Relaxed point defects in CaZnOS (P63mc)

Each is one defect in a periodic cell, named by the atoms that it adds and removes. Nearby atoms may have rearranged, and its site needn't be the most stable one. Unless it was free, the lattice is the bulk crystal's, which may come from another functional.

In in place of one Ca atom (Ca13InO14S14Zn14, charge +1), loosely relaxed in r2SCAN:
56
Lattice="-7.5003 -6.4954 0 -9.3753 3.2477 0 0 0 -11.3339" pbc="T T T"
Ca -11.236 -4.353 -11.325
Ca -13.139 -1.086 -11.326
Ca -9.37 -1.092 -11.331
Ca -1.873 -1.074 -11.332
Ca -7.497 2.194 -11.326
O -7.503 -6.293 -10.662
O -9.205 -3.35 -10.669
O -5.805 -3.344 -10.672
O -11.25 -0.001 -10.653
O -7.512 0.02 -10.652
O -13.105 -3.246 -10.647
O -3.764 -0.026 -10.649
Zn -7.503 -6.426 -8.725
Zn -9.33 -3.28 -8.733
Zn -5.689 -3.276 -8.735
Zn -13.122 -3.238 -8.74
Zn -11.248 -0.008 -8.747
Zn -7.495 0.009 -8.746
Zn -3.758 -0.016 -8.742
S -11.237 -4.327 -7.856
S -13.148 -1.063 -7.86
S -9.37 -1.102 -7.859
S -1.855 -1.074 -7.859
S -7.511 2.182 -7.853
S -5.633 -1.099 -7.847
S -7.505 -4.322 -7.746
Ca -9.371 -5.413 -5.682
Ca -15.003 -2.161 -5.684
Ca -11.26 -2.162 -5.699
Ca -7.502 -2.169 -5.672
Ca -3.741 -2.159 -5.687
Ca -9.371 1.075 -5.69
Ca -5.625 1.085 -5.668
O -13.137 -3.241 -4.956
O -9.39 -3.244 -4.971
O -5.615 -3.242 -4.973
O -11.247 -0.004 -4.969
O -7.496 -0.012 -4.956
O -3.74 0.009 -4.955
O -9.372 3.238 -4.973
Zn -13.115 -3.244 -3.06
Zn -9.397 -3.243 -3.081
Zn -5.608 -3.238 -3.082
Zn -11.239 -0.013 -3.068
Zn -7.498 0.005 -3.059
Zn -3.761 -0.009 -3.058
Zn -9.367 3.225 -3.083
S -9.329 -5.396 -2.101
S -11.256 -2.175 -2.115
S -7.502 -2.219 -2.105
S -3.746 -2.167 -2.124
S -15.043 -2.144 -2.1
S -9.37 1.074 -2.124
S -5.631 1.081 -2.124
In -7.503 -4.332 -0.094
Ca -5.654 -1.09 -0.004

In in place of one Ca atom (Ca13InO14S14Zn14, atomic moments summing to 0.7 μB), relaxed in r2SCAN:
56
Lattice="-7.5003 -6.4954 0 -9.3753 3.2477 0 0 0 -11.3339" pbc="T T T"
In -7.502 -4.332 -11.315
O -11.249 -0.002 -10.65
O -7.506 -6.451 -10.619
O -13.114 -3.253 -10.645
O -9.333 -3.271 -10.62
O -5.667 -3.274 -10.623
O -7.499 0.016 -10.646
O -3.766 -0.015 -10.644
Zn -7.506 -6.475 -8.708
Zn -9.348 -3.26 -8.709
Zn -5.653 -3.264 -8.712
Zn -13.12 -3.241 -8.74
Zn -11.248 -0.009 -8.747
Zn -7.491 0.01 -8.742
Zn -3.76 -0.016 -8.74
S -11.242 -4.333 -7.828
S -7.498 -4.333 -7.753
S -13.127 -1.078 -7.821
S -9.367 -1.08 -7.823
S -5.633 -1.09 -7.817
S -1.877 -1.084 -7.82
S -7.498 2.178 -7.822
Ca -9.382 -5.413 -5.652
Ca -11.244 -2.159 -5.7
Ca -3.749 -2.174 -5.686
Ca -9.383 1.09 -5.691
Ca -5.624 1.084 -5.701
Ca -14.998 -2.168 -5.649
Ca -7.501 -2.16 -5.644
O -13.102 -3.251 -4.992
O -9.387 -3.242 -4.968
O -5.617 -3.245 -4.966
O -11.248 -0.003 -4.967
O -7.506 0.026 -4.995
O -3.766 -0.016 -4.986
O -9.379 3.242 -4.967
Zn -7.499 -6.493 -3.064
Zn -9.385 -3.251 -3.065
Zn -13.106 -3.249 -3.091
Zn -5.629 -3.243 -3.062
Zn -11.242 -0.012 -3.066
Zn -7.505 0.028 -3.095
Zn -3.765 -0.017 -3.085
S -9.401 -5.431 -2.181
S -14.976 -2.18 -2.185
S -7.508 -2.132 -2.192
S -5.627 1.081 -2.15
S -11.248 -2.172 -2.129
S -3.751 -2.178 -2.137
S -9.382 1.088 -2.137
Ca -11.237 -4.347 -0.017
Ca -13.132 -1.093 -0.016
Ca -9.363 -1.085 -0.017
Ca -5.646 -1.093 -0.03
Ca -1.881 -1.077 -0.02
Ca -7.501 2.185 -0.022

In in place of one Ca atom (Ca27InO28S28Zn28, charge -1), relaxed in r2SCAN:
112
Lattice="0 12.9908 0 5.6252 3.2477 11.3339 13.1255 -3.2477 0" pbc="T T T"
Ca 5.608 5.391 0.003
Ca 13.124 5.438 0.004
In 13.135 -1.079 0.102
O 3.749 0.002 0.694
O 7.483 -0.021 0.688
O 5.658 3.224 0.695
O 9.382 3.275 0.695
O 13.133 3.267 0.692
O 3.754 6.516 0.693
O 7.481 6.491 0.696
O 11.224 6.49 0.697
O 1.895 9.737 0.696
O 5.629 9.738 0.699
O 9.372 9.741 0.697
O 11.019 0.136 0.766
O 2.114 3.386 0.784
O 13.119 9.475 0.78
Zn 7.516 -0.009 2.588
Zn 11.234 0.014 2.624
Zn 5.618 3.237 2.597
Zn 9.386 3.247 2.596
Zn 1.904 3.265 2.645
Zn 13.141 3.252 2.592
Zn 3.74 6.484 2.594
Zn 7.487 6.486 2.6
Zn 11.236 6.511 2.598
Zn 5.622 9.739 2.603
Zn 9.382 9.745 2.597
Zn 13.115 9.715 2.64
Zn 1.881 9.754 2.597
Zn 3.743 13.001 2.593
S 13.126 -1.083 3.533
S 7.507 2.161 3.507
S 11.264 2.192 3.54
S 5.62 5.404 3.517
S 9.365 5.414 3.522
S 13.125 5.424 3.506
S 3.753 8.653 3.52
S 7.498 8.654 3.514
S 5.628 11.914 3.507
S 9.364 11.894 3.549
S 3.774 2.152 3.561
S 1.875 5.442 3.562
S 11.223 8.651 3.566
S 1.894 11.903 3.552
Ca 9.378 1.073 5.629
Ca 13.113 1.088 5.64
Ca 11.268 4.33 5.634
Ca 13.125 7.569 5.649
Ca 3.742 10.84 5.634
Ca 7.508 10.839 5.635
Ca 14.993 10.816 5.639
Ca 5.624 1.09 5.659
Ca 3.75 4.329 5.68
Ca 7.511 4.329 5.667
Ca 15.014 4.331 5.663
Ca 5.632 7.588 5.669
Ca 9.377 7.577 5.666
Ca 11.246 10.819 5.657
O 14.973 -0.013 6.32
O 9.406 3.233 6.317
O 5.624 9.779 6.317
O 11.247 -0.007 6.361
O 5.636 3.249 6.359
O 13.136 3.251 6.361
O 3.761 6.501 6.361
O 7.505 6.497 6.358
O 11.254 6.488 6.363
O 15.003 6.5 6.363
O 9.368 9.745 6.367
O 13.12 9.73 6.362
O 3.747 12.998 6.361
O 7.502 12.998 6.358
Zn 14.976 -0.001 8.22
Zn 9.399 3.234 8.218
Zn 5.621 9.771 8.218
Zn 16.907 3.242 8.271
Zn 5.634 3.277 8.269
Zn 13.144 3.251 8.261
Zn 7.484 6.488 8.27
Zn 11.247 6.491 8.264
Zn 15.008 6.506 8.264
Zn 9.367 9.748 8.267
Zn 13.121 9.729 8.261
Zn 16.862 9.761 8.26
Zn 7.499 12.994 8.259
Zn 11.245 12.985 8.262
S 16.831 1.059 9.108
S 7.554 4.307 9.112
S 5.633 7.64 9.116
S 13.114 1.08 9.174
S 11.264 4.324 9.179
S 15.014 4.337 9.169
S 9.376 7.579 9.172
S 13.123 7.569 9.19
S 16.879 7.598 9.178
S 7.495 10.838 9.18
S 11.25 10.818 9.188
S 14.98 10.828 9.174
S 5.622 14.079 9.167
S 9.38 14.072 9.175
Ca 11.24 2.157 11.32
Ca 14.989 2.162 11.284
Ca 9.394 5.414 11.294
Ca 13.158 5.395 11.332
Ca 16.877 5.434 11.295
Ca 7.507 8.677 11.293
Ca 14.984 8.67 11.313
Ca 9.381 11.913 11.312
Ca 13.126 11.904 11.327
Ca 16.862 11.898 11.287
Ca 7.506 15.149 11.292
